Relaxed structures: Fm-3m LiBr(110) on Pm-3m BaSnO3(100)

5 cells of LiBr(110) on 6 of BaSnO3(100), with [1-11] along [012]; the film is strained by +1.7% and −4.2% in the plane and +0.8% along its normal. The learned potential PET-MAD placed the film on the substrate, for up to three pairs of terminations. DFT then relaxed up to 6 Å on each side of the interface, with the rest of the substrate held and the rest of the film rigid, and the same atoms of each slab alone.

The interface (30 Ba, 50 Br, 50 Li, 90 O and 30 Sn atoms), relaxed in r2SCAN+rVV10:
250
Lattice="4.1233 8.2465 0 -8.2465 8.2465 0 0 0 51.84" pbc="T T F"
O -2.065 6.183 6.637
O 2.059 6.183 6.637
O -6.188 10.307 6.637
O -2.065 10.307 6.637
O 2.059 10.307 6.637
O -2.065 14.43 6.637
Ba -4.122 4.122 6.761
Ba 0.001 4.122 6.761
Ba -8.245 8.245 6.761
Ba -4.122 8.245 6.761
Ba 0.001 8.245 6.761
Ba -4.122 12.369 6.761
O 0 2.06 8.697
O -2.061 4.122 8.697
O -4.123 6.183 8.697
Sn -2.063 6.183 8.676
O 0 6.183 8.697
Sn 2.061 6.183 8.676
O -6.184 8.245 8.697
O -2.061 8.245 8.697
O 2.062 8.245 8.697
Sn -6.186 10.306 8.676
O -4.123 10.306 8.697
Sn -2.063 10.306 8.676
O 0 10.307 8.697
Sn 2.06 10.306 8.676
O -6.184 12.368 8.697
O -2.061 12.368 8.697
O -4.123 14.43 8.697
Sn -2.063 14.429 8.676
O -2.063 2.062 10.746
O -6.186 6.185 10.746
O -2.063 6.185 10.746
O 2.061 6.185 10.746
O -6.186 10.309 10.746
O -2.063 10.309 10.746
Ba -0.002 4.12 10.775
Ba -4.126 8.244 10.775
Ba -0.002 8.244 10.775
Ba 4.121 8.244 10.775
Ba -4.126 12.367 10.775
Ba -0.003 12.367 10.775
Sn -2.062 2.062 12.81
O 0 2.062 12.81
O -2.062 4.123 12.81
O 2.062 4.123 12.81
Sn -6.185 6.185 12.81
O -4.123 6.185 12.81
Sn -2.062 6.185 12.81
O 0 6.185 12.81
Sn 2.062 6.185 12.81
O -6.185 8.246 12.81
O -2.062 8.246 12.81
O 2.062 8.247 12.81
Sn -6.185 10.308 12.81
O -4.123 10.308 12.81
Sn -2.062 10.308 12.81
O 0 10.308 12.81
O -2.062 12.37 12.81
O -4.123 14.431 12.81
Ba 0 0 14.871
O -2.062 2.062 14.871
Ba -4.123 4.123 14.871
Ba 0 4.123 14.871
O -6.185 6.185 14.871
O -2.062 6.185 14.871
O 2.062 6.185 14.871
Ba -4.123 8.246 14.871
Ba 0 8.246 14.871
O -6.185 10.308 14.871
O -2.062 10.308 14.871
Ba -4.123 12.37 14.871
Sn -2.062 2.062 16.933
O 0 2.062 16.933
O -2.062 4.123 16.933
O 2.062 4.123 16.933
Sn -6.185 6.185 16.933
O -4.123 6.185 16.933
Sn -2.062 6.185 16.933
O 0 6.185 16.933
Sn 2.062 6.185 16.933
O -6.185 8.246 16.933
O -2.062 8.246 16.933
O 2.062 8.247 16.933
Sn -6.185 10.308 16.933
O -4.123 10.308 16.933
Sn -2.062 10.308 16.933
O 0 10.308 16.933
O -2.062 12.37 16.933
O -4.123 14.431 16.933
Ba 0 0 18.995
O -2.062 2.062 18.995
Ba -4.123 4.123 18.995
Ba 0 4.123 18.995
O -6.185 6.185 18.995
O -2.062 6.185 18.995
O 2.062 6.185 18.995
Ba -4.123 8.246 18.995
Ba 0 8.246 18.995
O -6.185 10.308 18.995
O -2.062 10.308 18.995
Ba -4.123 12.37 18.995
Sn -2.048 2.055 21.043
O 0.003 2.065 20.996
O -4.126 6.171 21.001
O 2.041 8.228 21.038
O -2.05 8.251 21.009
O -6.171 12.373 21.01
O -2.089 12.364 21.049
Sn -2.065 14.433 21.047
O -2.051 4.124 21.101
Sn -2.072 6.184 21.06
O -0.011 6.166 21.064
Sn 2.062 6.174 21.056
O -6.184 8.264 21.082
Sn -6.197 10.324 21.061
O -4.131 10.298 21.094
Sn -2.055 10.311 21.059
O 0.015 10.331 21.054
O -4.124 14.452 21.076
Ba -4.107 8.241 23.04
O -1.929 1.937 23.081
Ba -0.012 4.176 23.11
O 2.008 6.1 23.132
O -6.103 6.178 23.081
O -2.145 6.303 23.143
Ba -0.007 8.227 23.058
O -1.978 10.252 23.128
Ba -0.032 12.383 23.11
Ba -4.125 16.468 23.119
O -6.33 10.463 23.156
Ba -4.114 12.357 23.152
O -2.093 4.071 24.784
O -6.126 8.281 24.925
O -4.16 14.425 24.901
O -4.062 10.166 24.98
O -2.049 12.43 25.034
Sn -2.044 2.064 25.087
O -0.031 6.302 25.057
O 0.038 10.14 25.14
Sn -2.109 14.476 25.125
Sn -2.081 6.102 25.232
Sn 2.059 6.178 25.198
O 1.931 8.26 25.202
Sn -6.161 10.292 25.188
Sn -2.026 10.371 25.199
O -4.157 6.422 25.301
O -2.024 8.244 25.505
O -6.121 12.318 25.544
O -0.033 1.974 25.635
Li -3.963 8.247 26.074
Li -0.021 8.231 26.089
Li -0.119 1.536 27.566
Li -5.963 12.261 27.579
Br -2.052 5.016 27.682
Br -3.216 15.377 27.68
Br 1.494 6.378 27.83
Br -5.127 9.791 27.79
Br -1.528 10.897 27.826
Li -2.293 13.194 28.403
Br 1.825 9.561 29.346
Br 0.699 3.145 29.575
Li -3.496 3.625 29.676
Li -0.489 5.528 29.71
Li 3.023 6.898 29.817
Br -1.593 7.864 29.811
Li -5.978 8.252 29.751
Br -4.786 6.011 29.874
Li -2.797 10.096 29.913
Br -4.159 12.68 29.867
Li -0.827 2.075 31.472
Br 1.289 6.224 31.64
Br -7.788 7.879 31.568
Li 0.06 8.639 31.562
Br -4.547 9.444 31.635
Br -1.145 11.082 31.645
Li -5.847 11.896 31.628
Br -1.993 4.489 31.675
Li -3.137 6.965 31.654
Li -2.382 13.516 31.709
Br 0.874 2.869 33.584
Li -3.662 3.693 33.584
Li -0.363 5.343 33.584
Br -4.899 6.167 33.584
Li 2.935 6.992 33.584
Br -1.6 7.817 33.584
Li -6.136 8.641 33.584
Br 1.698 9.466 33.584
Li -2.837 10.29 33.584
Br -4.074 12.764 33.584
Li -0.775 2.044 35.524
Br -2.012 4.518 35.524
Br 1.286 6.167 35.524
Li -3.249 6.992 35.524
Br -7.785 7.816 35.524
Li 0.049 8.641 35.524
Br -4.487 9.466 35.524
Br -1.188 11.115 35.524
Li -5.723 11.94 35.524
Li -2.425 13.589 35.524
Br 0.874 2.869 37.464
Li -3.662 3.693 37.464
Li -0.363 5.343 37.464
Br -4.899 6.167 37.464
Li 2.935 6.992 37.464
Br -1.6 7.817 37.464
Li -6.136 8.641 37.464
Br 1.698 9.466 37.464
Li -2.837 10.29 37.464
Br -4.074 12.764 37.464
Li -0.775 2.044 39.404
Br -2.012 4.518 39.404
Br 1.286 6.167 39.404
Li -3.249 6.992 39.404
Br -7.785 7.816 39.404
Li 0.049 8.641 39.404
Br -4.487 9.466 39.404
Br -1.188 11.115 39.404
Li -5.723 11.94 39.404
Li -2.425 13.589 39.404
Br 0.874 2.868 41.335
Li -3.664 3.704 41.251
Li -0.365 5.353 41.251
Br -4.899 6.167 41.335
Li 2.933 7.002 41.251
Br -1.6 7.816 41.335
Li -6.138 8.652 41.251
Br 1.699 9.465 41.335
Li -2.839 10.301 41.251
Br -4.074 12.764 41.335
Br -2.008 4.52 43.216
Br 1.29 6.17 43.216
Br -7.781 7.819 43.216
Br -4.482 9.468 43.216
Br -1.184 11.117 43.216
Li -0.768 2.053 43.419
Li -3.242 7.001 43.419
Li 0.057 8.65 43.419
Li -5.716 11.949 43.419
Li -2.417 13.598 43.419
Li -3.657 3.696 44.892
Li -0.358 5.345 44.892
Li 2.941 6.995 44.892
Li -6.13 8.644 44.892
Li -2.832 10.293 44.892
Br 0.887 2.862 45.234
Br -4.886 6.16 45.234
Br -1.587 7.81 45.234
Br 1.711 9.459 45.234
Br -4.061 12.758 45.234

The strained slab of Fm-3m LiBr(110) alone (50 Br and 50 Li atoms), relaxed in r2SCAN+rVV10:
100
Lattice="4.1233 8.2465 0 -8.2465 8.2465 0 0 0 30.72" pbc="T T F"
Br -2.003 4.449 6.641
Br 1.369 5.971 6.6
Br -7.802 7.828 6.643
Br -4.529 9.537 6.638
Br -1.262 11.257 6.635
Li -0.699 1.924 7.001
Li -3.133 6.719 6.984
Li -0.166 9.057 7.003
Li -5.721 11.912 6.999
Li -2.514 13.69 7.009
Li -0.297 5.307 8.417
Li 2.879 6.943 8.425
Li -3.668 3.73 8.517
Li -6.12 8.666 8.459
Li -2.917 10.324 8.469
Br -4.905 6.196 8.649
Br -1.597 7.813 8.597
Br 1.675 9.441 8.618
Br 0.862 2.841 8.704
Br -4.078 12.769 8.711
Br -2.028 4.522 10.533
Br 1.265 6.168 10.537
Br -7.801 7.813 10.546
Br -4.487 9.457 10.549
Br -1.191 11.101 10.531
Li -0.787 2.032 10.618
Li -3.259 7.011 10.614
Li 0.039 8.63 10.611
Li -5.742 11.951 10.627
Li -2.444 13.613 10.623
Br 0.862 2.867 12.469
Li -3.674 3.691 12.469
Li -0.375 5.34 12.469
Br -4.911 6.165 12.469
Li 2.923 6.99 12.469
Br -1.612 7.814 12.469
Li -6.148 8.639 12.469
Br 1.686 9.464 12.469
Li -2.849 10.288 12.469
Br -4.086 12.762 12.469
Li -0.788 2.042 14.409
Br -2.025 4.516 14.409
Br 1.274 6.165 14.409
Li -3.262 6.99 14.409
Br -7.797 7.814 14.409
Li 0.037 8.639 14.409
Br -4.499 9.464 14.409
Br -1.2 11.113 14.409
Li -5.736 11.938 14.409
Li -2.437 13.587 14.409
Br 0.862 2.867 16.349
Li -3.674 3.691 16.349
Li -0.375 5.34 16.349
Br -4.911 6.165 16.349
Li 2.923 6.99 16.349
Br -1.612 7.814 16.349
Li -6.148 8.639 16.349
Br 1.686 9.464 16.349
Li -2.849 10.288 16.349
Br -4.086 12.762 16.349
Li -0.788 2.042 18.289
Br -2.025 4.516 18.289
Br 1.274 6.165 18.289
Li -3.262 6.99 18.289
Br -7.797 7.814 18.289
Li 0.037 8.639 18.289
Br -4.499 9.464 18.289
Br -1.2 11.113 18.289
Li -5.736 11.938 18.289
Li -2.437 13.587 18.289
Li -3.676 3.702 20.137
Li -0.377 5.351 20.137
Li 2.921 7 20.137
Li -6.15 8.65 20.137
Li -2.851 10.299 20.137
Br 0.862 2.866 20.22
Br -4.911 6.165 20.22
Br -1.612 7.814 20.22
Br 1.686 9.463 20.22
Br -4.086 12.762 20.22
Br -2.02 4.518 22.101
Br 1.278 6.168 22.101
Br -7.793 7.817 22.101
Br -4.494 9.466 22.101
Br -1.196 11.115 22.101
Li -0.78 2.051 22.304
Li -3.254 6.999 22.304
Li 0.045 8.648 22.304
Li -5.728 11.947 22.304
Li -2.429 13.596 22.304
Li -3.669 3.694 23.777
Li -0.37 5.343 23.777
Li 2.928 6.992 23.777
Li -6.143 8.642 23.777
Li -2.844 10.291 23.777
Br 0.874 2.86 24.12
Br -4.898 6.159 24.12
Br -1.6 7.808 24.12
Br 1.699 9.457 24.12
Br -4.074 12.756 24.12

The interface (30 Ba, 50 Br, 50 Li, 90 O and 30 Sn atoms), relaxed in r2SCAN+rVV10:
250
Lattice="4.1233 8.2465 0 -8.2465 8.2465 0 0 0 53.76" pbc="T T F"
O -0.001 2.059 7.366
O -2.059 4.122 7.366
O -4.124 6.182 7.366
Sn -2.063 6.184 7.384
O -0.001 6.182 7.366
Sn 2.06 6.184 7.384
O -6.182 8.245 7.366
O -2.059 8.245 7.366
O 2.064 8.245 7.366
Sn -6.187 10.307 7.384
O -4.124 10.306 7.366
Sn -2.063 10.307 7.384
O -0.001 10.306 7.366
Sn 2.06 10.307 7.384
O -6.182 12.368 7.366
O -2.059 12.368 7.366
O -4.124 14.429 7.366
Sn -2.063 14.43 7.384
O -2.062 2.061 9.411
Ba -0.002 4.12 9.357
O -6.185 6.184 9.411
O -2.062 6.184 9.411
O 2.062 6.184 9.411
Ba -4.125 8.243 9.357
Ba -0.002 8.243 9.357
Ba 4.122 8.243 9.357
O -6.185 10.307 9.411
O -2.062 10.307 9.411
Ba -4.125 12.366 9.357
Ba -0.002 12.366 9.357
Sn -2.061 2.06 11.472
O 0.001 2.061 11.467
O -2.059 4.122 11.467
Sn -6.184 6.183 11.472
O -4.122 6.184 11.467
Sn -2.061 6.183 11.472
O 0.001 6.185 11.467
Sn 2.062 6.183 11.472
O -6.183 8.245 11.467
O -2.059 8.245 11.467
O 2.064 8.245 11.467
Sn -6.184 10.306 11.472
O -4.122 10.308 11.467
Sn -2.061 10.306 11.472
O 0.001 10.308 11.467
O -6.183 12.368 11.467
O -2.059 12.368 11.467
O -4.122 14.431 11.467
Ba 0 0 13.527
O -2.062 2.062 13.527
Ba -4.123 4.123 13.527
Ba 0 4.123 13.527
O -6.185 6.185 13.527
O -2.062 6.185 13.527
O 2.062 6.185 13.527
Ba -4.123 8.246 13.527
Ba 0 8.246 13.527
O -6.185 10.308 13.527
O -2.062 10.308 13.527
Ba -4.123 12.37 13.527
Sn -2.062 2.062 15.589
O 0 2.062 15.589
O -2.062 4.123 15.589
O 2.062 4.123 15.589
Sn -6.185 6.185 15.589
O -4.123 6.185 15.589
Sn -2.062 6.185 15.589
O 0 6.185 15.589
Sn 2.062 6.185 15.589
O -6.185 8.246 15.589
O -2.062 8.246 15.589
O 2.062 8.247 15.589
Sn -6.185 10.308 15.589
O -4.123 10.308 15.589
Sn -2.062 10.308 15.589
O 0 10.308 15.589
O -2.062 12.37 15.589
O -4.123 14.431 15.589
Ba 0 0 17.65
O -2.062 2.062 17.65
Ba -4.123 4.123 17.65
Ba 0 4.123 17.65
O -6.185 6.185 17.65
O -2.062 6.185 17.65
O 2.062 6.185 17.65
Ba -4.123 8.246 17.65
Ba 0 8.246 17.65
O -6.185 10.308 17.65
O -2.062 10.308 17.65
Ba -4.123 12.37 17.65
Sn -2.062 2.062 19.712
O 0 2.062 19.712
O -2.062 4.123 19.712
O 2.062 4.123 19.712
Sn -6.185 6.185 19.712
O -4.123 6.185 19.712
Sn -2.062 6.185 19.712
O 0 6.185 19.712
Sn 2.062 6.185 19.712
O -6.185 8.246 19.712
O -2.062 8.246 19.712
O 2.062 8.247 19.712
Sn -6.185 10.308 19.712
O -4.123 10.308 19.712
Sn -2.062 10.308 19.712
O 0 10.308 19.712
O -2.062 12.37 19.712
O -4.123 14.431 19.712
Ba 0.009 4.114 21.747
Ba -0.009 8.256 21.747
O 2.064 6.147 21.762
O -6.185 6.184 21.765
O -2.065 6.223 21.763
Ba -8.24 8.254 21.75
Ba -4.121 8.262 21.757
O -6.156 10.322 21.786
O -2.09 10.295 21.786
O 2.061 10.308 21.76
Ba -4.126 12.354 21.757
Ba -0.007 12.362 21.751
Sn -2.062 2.062 23.817
O 0.021 2.065 23.823
O -2.073 4.123 23.753
Sn -6.186 6.185 23.813
O -4.119 6.186 23.795
Sn -2.055 6.189 23.819
O 0 6.185 23.773
Sn 2.054 6.18 23.818
O 2.073 8.247 23.755
O -6.183 8.258 23.825
O -0.022 10.304 23.825
O -2.064 12.358 23.828
O -4.129 14.429 23.791
O -2.07 8.263 23.893
Sn -6.176 10.302 23.89
O -4.123 10.308 23.931
Sn -2.072 10.313 23.893
O -6.178 12.353 23.891
Ba -0.075 4.141 25.749
O -2.061 2.063 25.822
Ba -4.075 4.167 25.754
O -2.052 6.114 25.84
O 2.052 6.255 25.84
Ba -4.138 8.096 25.812
Ba 0.076 8.227 25.75
Ba 4.074 8.2 25.753
Ba -4.11 12.517 25.806
O -2.067 14.434 25.817
O -6.221 10.243 25.985
O -2.028 10.371 25.989
Li -2.176 10.21 27.744
Li -6.081 10.389 27.738
Br -4.333 6.309 28.751
Br -3.966 14.216 28.78
Br 1.016 4.008 28.949
Br -1.056 8.299 28.932
Br 2.033 10.276 29.063
Br -4.141 10.237 29.305
Li -0.033 6.151 29.485
Li -3.233 4.253 29.581
Li 3.182 8.049 29.571
Li -3.103 7.756 30.447
Li -5.266 12.896 30.544
Li -2.083 14.393 30.555
Li -0.385 2.846 30.927
Li 0.324 9.469 30.924
Br -7.301 8.784 30.966
Br -1.01 11.773 30.964
Br -1.666 5.293 31.155
Br 1.608 7.021 31.156
Br -4.582 7.05 32.756
Br -3.718 13.519 32.771
Br 1.287 3.659 32.873
Li -3.433 4.495 32.878
Li 3.373 7.84 32.881
Br -1.336 8.659 32.878
Br 2.034 10.282 32.928
Li -0.042 6.176 33.007
Li -5.891 9.437 32.984
Li -2.413 11.125 32.989
Li -0.44 2.861 34.816
Br -1.677 5.335 34.816
Br 1.621 6.985 34.816
Li -2.914 7.809 34.816
Br -7.45 8.634 34.816
Li 0.384 9.459 34.816
Br -4.151 10.283 34.816
Br -0.853 11.933 34.816
Li -5.388 12.757 34.816
Li -2.09 14.407 34.816
Br 1.209 3.686 36.756
Li -3.327 4.511 36.756
Li -0.028 6.16 36.756
Br -4.564 6.985 36.756
Li 3.271 7.809 36.756
Br -1.265 8.634 36.756
Li -5.801 9.459 36.756
Br 2.034 10.283 36.756
Li -2.502 11.108 36.756
Br -3.739 13.582 36.756
Li -0.44 2.861 38.696
Br -1.677 5.335 38.696
Br 1.621 6.985 38.696
Li -2.914 7.809 38.696
Br -7.45 8.634 38.696
Li 0.384 9.459 38.696
Br -4.151 10.283 38.696
Br -0.853 11.933 38.696
Li -5.388 12.757 38.696
Li -2.09 14.407 38.696
Br 1.209 3.686 40.636
Li -3.327 4.511 40.636
Li -0.028 6.16 40.636
Br -4.564 6.985 40.636
Li 3.271 7.809 40.636
Br -1.265 8.634 40.636
Li -5.801 9.459 40.636
Br 2.034 10.283 40.636
Li -2.502 11.108 40.636
Br -3.739 13.582 40.636
Li -0.442 2.872 42.484
Li -2.916 7.82 42.484
Li 0.382 9.469 42.484
Li -5.39 12.768 42.484
Li -2.092 14.417 42.484
Br -1.677 5.335 42.567
Br 1.621 6.984 42.567
Br -7.45 8.633 42.567
Br -4.151 10.283 42.567
Br -0.852 11.932 42.567
Br 1.213 3.689 44.448
Br -4.559 6.987 44.448
Br -1.261 8.636 44.448
Br 2.038 10.286 44.448
Br -3.735 13.584 44.448
Li -3.319 4.52 44.651
Li -0.02 6.169 44.651
Li 3.279 7.819 44.651
Li -5.793 9.468 44.651
Li -2.494 11.117 44.651
Li -0.435 2.864 46.124
Li -2.909 7.812 46.124
Li 0.39 9.461 46.124
Li -5.383 12.76 46.124
Li -2.084 14.409 46.124
Br -1.664 5.329 46.467
Br 1.634 6.978 46.467
Br -7.437 8.627 46.467
Br -4.138 10.277 46.467
Br -0.84 11.926 46.467
